Relaxed surfaces of La5Zr3N8 (R-3m)

Miller indices refer to the conventional cell with roughly a = 7.1 Å, c = 17.4 Å. A slab's termination, or an adsorbate's site, needn't be the most stable one. Unless it was free, the lattice is the bulk crystal's, which may come from another functional.

A (01-12) slab (15 La, 24 N and 9 Zr atoms), relaxed in r2SCAN with the first 16 atoms held:
48
Lattice="6.9891 0 0 0 7.1357 0 0 0 28.4208" pbc="T T F"
N 1.621 5.363 12.812
N 5.368 5.363 12.812
La 0 0.145 12.992
La 3.495 0.145 12.992
Zr 0 3.713 12.992
La 3.495 3.713 12.992
N 1.621 2.063 13.172
N 5.368 2.063 13.172
N 0 3.609 15.367
N 0 0.475 15.488
Zr 1.747 2.002 15.488
Zr 5.242 2.002 15.488
N 3.495 3.528 15.488
La 1.747 5.569 15.488
La 5.242 5.569 15.488
N 3.495 0.394 15.609
La 0 0.02 7.878
La 3.495 3.605 7.912
N 1.923 1.623 8.119
N 5.066 1.623 8.119
La 0 3.651 8.068
Zr 3.495 0.017 8.337
N 1.834 5.477 8.25
N 5.155 5.477 8.25
N 3.495 3.843 10.386
N 0 6.944 10.383
N 3.495 7.012 10.388
La 1.73 1.871 10.548
La 5.259 1.871 10.548
N 0 3.852 10.503
Zr 1.703 5.411 10.487
Zr 5.286 5.411 10.487
La 0 0.301 17.971
Zr 3.495 0.366 18.004
N 1.896 1.927 17.974
N 5.093 1.927 17.974
La 0 3.817 17.952
La 3.495 3.835 17.968
N 1.858 5.763 18.238
N 5.132 5.763 18.238
N 3.495 0.185 20.305
Zr 1.781 5.699 20.28
Zr 5.208 5.699 20.28
N 0 4.133 20.408
N 0 0.153 20.523
N 3.495 4.2 20.51
La 1.746 2.096 20.564
La 5.243 2.096 20.564
